Relaxed surfaces of Pb3MoO6 (Pnma)

Miller indices refer to the conventional cell with roughly a = 17.4 Å, b = 5.8 Å, c = 7.5 Å. A slab's termination, or an adsorbate's site, needn't be the most stable one. Unless it was free, the lattice is the bulk crystal's, which may come from another functional.

A (100) slab (4 Mo, 24 O and 12 Pb atoms), relaxed in r2SCAN:
40
Lattice="5.8133 0 0 0 7.5907 0 0 0 32.5384" pbc="T T F"
O 4.36 2.611 7.47
Mo 4.36 3.029 9.116
Pb 4.36 6.709 9.426
O 2.943 4.05 9.511
O 5.777 4.05 9.511
O 4.36 1.507 10.11
O 0.023 6.548 11.077
O 2.884 6.548 11.077
Pb 1.453 0.832 11.155
Pb 1.453 4.77 11.224
Pb 4.36 2.738 12.887
O 0.016 1.029 13.038
O 2.891 1.029 13.038
Pb 4.36 6.794 13.03
O 1.453 6.181 14.369
O 0.035 3.639 14.67
O 2.871 3.639 14.67
Pb 1.453 0.946 14.796
Mo 1.453 4.568 15.165
O 4.36 0.9 15.628
O 1.453 4.696 16.91
Mo 4.36 0.773 17.374
Pb 4.36 4.741 17.742
O 2.942 7.435 17.868
O 5.778 7.435 17.868
O 4.36 2.386 18.169
Pb 1.453 2.999 19.508
O 2.923 4.825 19.501
O 5.797 4.825 19.501
Pb 1.453 6.533 19.651
Pb 4.36 0.975 21.314
Pb 4.36 4.627 21.383
O 2.93 2.753 21.462
O 5.79 2.753 21.462
O 1.453 5.302 22.429
O 0.037 0.255 23.027
O 2.87 0.255 23.027
Pb 1.453 2.914 23.113
Mo 1.453 6.825 23.423
O 1.453 6.406 25.068

A (101) slab (8 Mo, 48 O and 24 Pb atoms), relaxed in r2SCAN with the first 46 atoms held:
80
Lattice="5.8133 0 0 0 18.3449 0 0 0 30.9272" pbc="T T F"
O 1.453 3.674 11.663
Pb 4.36 5.063 11.712
Pb 4.36 18.289 11.802
Pb 1.453 12.619 12.214
Pb 1.453 7.5 12.305
O 4.36 8.89 12.354
O 4.36 11.821 12.586
O 2.916 16.739 12.604
O 5.804 16.739 12.604
Pb 4.36 14.876 13.122
O 0.009 5.885 13.367
O 2.898 5.885 13.367
Mo 4.36 10.307 13.459
Pb 1.453 4.262 14.009
O 1.453 14 14.2
Pb 1.453 17.344 14.2
O 2.943 0.977 14.277
O 5.777 0.977 14.277
O 4.36 3.457 14.366
O 2.943 10.257 14.514
O 5.777 10.257 14.514
Mo 4.36 1.804 14.933
Pb 4.36 6.69 14.873
Mo 1.453 13.9 15.995
Pb 1.453 9.014 16.054
O 0.036 5.447 16.414
O 2.871 5.447 16.414
O 1.453 12.247 16.562
O 4.36 1.705 16.727
O 0.036 14.728 16.65
O 2.871 14.728 16.65
Pb 4.36 16.705 16.727
Pb 4.36 11.442 16.918
Mo 1.453 5.397 17.468
O 2.916 9.819 17.56
O 5.804 9.819 17.56
Pb 1.453 0.828 17.805
O 1.453 3.883 18.341
O 0.009 17.311 18.324
O 2.898 17.311 18.324
O 1.453 6.815 18.573
Pb 4.36 8.204 18.622
Pb 4.36 3.085 18.713
Pb 1.453 15.76 19.125
Pb 1.453 10.641 19.216
O 4.36 12.03 19.264
O 1.476 11.414 7.616
O 1.687 3.731 8.911
Pb 1.492 6.149 8.978
O 1.466 8.951 9.153
Mo 1.468 10.728 9.182
Pb 4.364 13.176 9.835
Pb 4.382 8.344 10.068
O 0.048 11.332 10.112
O 2.882 11.328 10.122
O 5.541 1.961 10.175
Mo 1.35 2.585 10.251
O 2.436 1.206 10.427
O 0.015 6.668 10.607
O 2.923 6.688 10.616
Pb 1.456 15.914 10.891
O 2.911 14.175 11.391
O 5.808 14.172 11.393
O 0.005 1.533 19.534
O 2.902 1.529 19.536
Pb 4.357 18.135 20.036
O 2.891 9.018 20.31
O 5.799 9.035 20.32
O 3.376 14.497 20.5
Mo 4.463 13.12 20.676
O 2.937 4.37 20.804
O 5.771 4.377 20.814
O 0.271 13.747 20.751
Pb 1.434 7.361 20.859
Pb 1.45 2.528 21.093
Mo 4.349 4.977 21.743
O 4.344 6.754 21.769
Pb 4.324 9.556 21.949
O 4.128 11.974 22.016
O 4.344 4.294 23.31

A (210) slab (12 Mo, 72 O and 36 Pb atoms), relaxed in r2SCAN with the first 40 atoms held:
120
Lattice="7.5907 0 0 0 20.3494 0 0 0 27.8235" pbc="T T F"
O 2.722 0.963 12.061
O 1.073 11.137 12.061
Pb 0.774 8.745 12.155
Pb 3.021 18.919 12.155
Pb 4.814 8.887 12.254
Pb 6.572 19.062 12.254
O 2.818 3.951 12.36
O 0.977 14.126 12.36
O 3.925 6.585 12.466
O 7.461 16.759 12.466
O 0.13 2.309 13.031
O 3.665 12.484 13.031
Mo 2.986 5.379 13.354
O 6.517 7.962 13.392
Mo 0.809 15.554 13.354
O 4.869 18.136 13.392
Pb 6.605 5.706 13.581
Pb 4.781 15.881 13.581
O 1.394 6.063 13.83
O 2.402 16.237 13.83
O 5.189 1.211 13.994
O 6.197 11.386 13.994
Pb 2.81 1.568 14.242
Pb 0.986 11.743 14.242
O 1.073 9.487 14.432
O 2.722 19.662 14.432
Mo 6.781 1.895 14.47
Mo 4.605 12.069 14.47
O 3.925 4.965 14.793
O 7.461 15.139 14.793
O 0.13 0.689 15.358
O 3.665 10.864 15.358
O 6.613 3.323 15.464
O 4.773 13.497 15.464
Pb 2.777 8.561 15.569
Pb 1.018 18.736 15.569
Pb 6.816 8.704 15.668
Pb 4.57 18.878 15.668
O 6.517 6.311 15.762
O 4.869 16.486 15.762
O 3.786 3.564 7.162
O 0.009 13.739 7.162
Pb 5.782 2.68 7.26
Pb 5.604 12.855 7.26
Pb 2.583 1.723 7.648
Pb 1.212 11.898 7.648
O 2.843 7.242 7.679
O 3.925 9.907 7.73
O 0.953 17.416 7.679
O 7.461 20.082 7.73
O 0.917 4.879 8.343
O 2.878 15.054 8.343
O 4.666 1.142 8.435
O 6.72 11.316 8.435
Mo 3.005 8.708 8.607
Mo 0.791 18.883 8.607
Pb 6.576 9.031 8.778
Pb 4.81 19.206 8.778
Pb 3.28 4.911 8.869
Pb 0.516 15.085 8.869
O 1.387 9.424 9.028
O 2.408 19.598 9.028
O 5.83 4.142 9.081
O 5.556 14.317 9.081
Mo 7.314 5.028 9.632
Mo 4.072 15.203 9.632
O 2.629 2.654 9.672
O 1.166 12.829 9.672
O 6.998 6.689 10.09
O 3.947 8.315 10.071
O 4.388 16.864 10.09
O 7.439 18.49 10.071
Pb 0.956 1.785 10.875
Pb 4.497 1.849 10.859
O 6.517 9.624 10.936
Pb 2.84 11.959 10.875
Pb 6.889 12.023 10.859
O 4.869 19.799 10.936
O 0.336 4.175 11.029
O 3.459 14.35 11.029
O 4.132 3.099 16.794
O 7.254 13.274 16.794
Pb 4.751 5.489 16.949
O 1.074 7.824 16.887
Pb 6.635 15.664 16.949
O 2.722 17.999 16.887
Pb 0.702 5.425 16.965
Pb 3.093 15.6 16.965
O 3.203 0.584 17.733
O 0.592 10.759 17.733
O 3.643 9.133 17.753
O 0.152 19.308 17.753
Mo 3.518 2.246 18.192
O 6.424 4.619 18.151
Mo 0.277 12.421 18.192
O 4.962 14.794 18.151
O 2.035 3.132 18.743
O 1.761 13.306 18.743
O 6.204 8.025 18.795
O 5.182 18.199 18.795
Pb 7.075 2.363 18.955
Pb 1.015 8.418 19.046
Pb 4.311 12.538 18.955
Pb 2.781 18.592 19.046
Mo 4.586 8.74 19.217
Mo 6.8 18.915 19.217
O 0.87 6.132 19.388
O 2.925 16.307 19.388
O 4.712 2.394 19.481
O 6.674 12.569 19.481
O 6.638 0.032 20.145
O 3.666 7.542 20.094
O 4.748 10.207 20.145
O 0.129 17.716 20.094
Pb 6.378 5.551 20.175
Pb 5.008 15.725 20.175
Pb 1.987 4.594 20.563
Pb 1.809 14.769 20.563
O 7.582 3.709 20.661
O 3.804 13.884 20.661

A (410) slab (16 Mo, 96 O and 48 Pb atoms), relaxed in r2SCAN with the first 68 atoms held:
160
Lattice="7.5907 0 0 0 28.6293 0 0 0 27.4706" pbc="T T F"
O 4.869 4.34 11.285
O 5.189 9.714 11.309
O 6.517 18.655 11.285
O 6.197 24.029 11.309
O 7.461 0.975 11.659
Pb 2.81 9.968 11.662
O 3.925 15.29 11.659
Pb 0.986 24.282 11.662
Pb 1.018 6.526 11.852
Pb 2.777 20.841 11.852
Pb 4.57 6.627 11.993
Mo 6.781 10.2 11.985
Pb 6.816 20.942 11.993
Mo 4.605 24.515 11.985
Pb 3.021 3.115 12.086
Mo 2.986 13.857 12.094
Pb 0.774 17.43 12.086
Mo 0.809 28.172 12.094
Pb 6.572 3.216 12.227
Pb 4.814 17.531 12.227
O 0.13 8.767 12.42
Pb 6.605 14.089 12.418
O 3.665 23.082 12.42
Pb 4.781 28.404 12.418
O 2.402 0.028 12.771
O 2.722 5.402 12.795
O 1.394 14.343 12.771
O 1.073 19.717 12.795
O 4.869 1.965 12.991
O 6.517 16.279 12.991
O 3.925 12.987 13.313
O 7.461 27.302 13.313
O 6.613 11.215 13.398
O 4.773 25.53 13.398
O 2.818 8.12 14.072
O 0.977 22.435 14.072
O 0.13 6.348 14.158
O 3.665 20.663 14.158
O 2.722 3.056 14.48
O 1.073 17.371 14.48
O 5.189 4.992 14.7
O 6.517 13.933 14.676
O 6.197 19.307 14.7
O 4.869 28.248 14.676
Pb 2.81 5.246 15.053
O 3.925 10.568 15.05
Pb 0.986 19.561 15.053
O 7.461 24.882 15.05
Pb 1.018 1.804 15.244
Pb 2.777 16.119 15.244
Pb 4.57 1.906 15.385
Mo 6.781 5.478 15.376
Pb 6.816 16.22 15.385
Mo 4.605 19.793 15.376
Mo 2.986 9.135 15.486
Pb 0.774 12.708 15.477
Mo 0.809 23.45 15.486
Pb 3.021 27.023 15.477
Pb 4.814 12.809 15.618
Pb 6.572 27.124 15.618
O 0.13 4.046 15.812
Pb 6.605 9.368 15.809
O 3.665 18.36 15.812
Pb 4.781 23.682 15.809
O 2.722 0.681 16.186
O 1.394 9.621 16.162
O 1.073 14.995 16.186
O 2.402 23.936 16.162
O 4.838 1.366 7.283
O 6.548 15.68 7.283
O 1.186 3.121 7.496
O 2.61 17.435 7.496
O 3.146 12.274 7.7
O 0.649 26.588 7.7
O 4.921 8.829 7.946
O 6.465 23.144 7.946
O 7.369 5.601 8.033
O 4.017 19.916 8.033
Pb 1.254 11.341 8.297
Pb 2.541 25.656 8.297
Pb 0.615 -0.001 8.473
O 0.731 13.701 8.518
Pb 3.18 14.314 8.473
O 3.064 28.015 8.518
Mo 4.492 0.503 8.718
Mo 0.719 4.236 8.709
Pb 3.049 7.789 8.706
Pb 4.785 11.003 8.686
Mo 6.894 14.817 8.718
Mo 3.077 18.551 8.709
Pb 0.746 22.103 8.706
Pb 6.601 25.317 8.686
Pb 6.549 7.75 8.886
Pb 4.837 22.065 8.886
Pb 4.66 4.289 9.076
Pb 6.726 18.604 9.076
O 5.448 13.862 9.158
O 5.938 28.176 9.158
O 2.821 10.089 9.428
O 0.974 24.403 9.428
O 2.201 4.83 9.552
O 4.855 6.561 9.594
O 1.594 19.144 9.552
O 6.531 20.876 9.594
O 7.204 3.413 9.862
O 4.182 17.727 9.862
O 4.146 1.701 9.98
O 7.24 16.015 9.98
O 2.801 12.925 10.606
O 0.995 27.239 10.606
O 0.097 11.063 10.741
O 3.699 25.378 10.741
O 2.739 7.781 11.087
O 1.056 22.096 11.087
O 6.535 11.554 16.384
O 4.851 25.869 16.384
O 3.892 8.272 16.729
O 7.494 22.587 16.729
O 6.596 6.411 16.865
O 4.79 20.725 16.865
O 3.445 3.32 17.491
O 0.35 17.634 17.491
O 0.387 1.608 17.609
O 3.409 15.923 17.609
O 5.39 0.191 17.918
O 1.06 12.774 17.877
O 5.996 14.505 17.918
O 2.736 27.089 17.877
O 6.617 9.247 18.042
O 4.769 23.561 18.042
O 1.653 5.474 18.312
O 2.143 19.788 18.312
Pb 2.93 0.731 18.395
Pb 0.865 15.046 18.395
Pb 2.754 11.585 18.585
Pb 1.041 25.9 18.585
Mo 6.872 0.784 18.762
Mo 3.098 4.518 18.753
Pb 0.99 8.333 18.784
Pb 6.844 11.547 18.765
Mo 4.514 15.099 18.762
Mo 0.697 18.832 18.753
Pb 2.805 22.647 18.784
Pb 4.542 25.861 18.765
Pb 6.975 5.021 18.997
O 4.527 5.635 18.952
Pb 4.411 19.336 18.997
O 6.859 19.949 18.952
Pb 5.049 7.994 19.174
Pb 6.337 22.309 19.174
O 3.574 13.734 19.438
O 0.221 28.049 19.438
O 1.125 10.506 19.524
O 2.67 24.821 19.524
O 6.942 7.062 19.771
O 4.444 21.376 19.771
O 6.405 1.9 19.974
O 4.981 16.215 19.974
O 2.752 3.655 20.187
O 1.043 17.97 20.187
